Relaxed structures: GaAs/AlAs on In0.125Al0.875As(001)

Each layer is strained to the substrate's lattice, and an alloy is one quasirandom cell.

A superlattice of the two layers (Al6As12Ga6), relaxed in r2SCAN:
24
Lattice="4.0432 0 0 0 4.0432 0 0 0 33.6131" pbc="T T T"
Ga 0 0 0.691
As 2.022 0 2.092
Ga 2.022 2.022 3.491
As 0 2.022 4.89
Ga 0 0 6.289
As 2.022 0 7.686
Ga 2.022 2.022 9.084
As 0 2.022 10.481
Ga 0 0 11.879
As 2.022 0 13.275
Ga 2.022 2.022 14.674
As 0 2.022 16.079
Al 0 0 17.475
As 2.022 0 18.876
Al 2.022 2.022 20.279
As 0 2.022 21.682
Al 0 0 23.084
As 2.022 0 24.487
Al 2.022 2.022 25.89
As 0 2.022 27.293
Al 0 0 28.696
As 2.022 0 30.099
Al 2.022 2.022 31.501
As 0 2.022 32.898
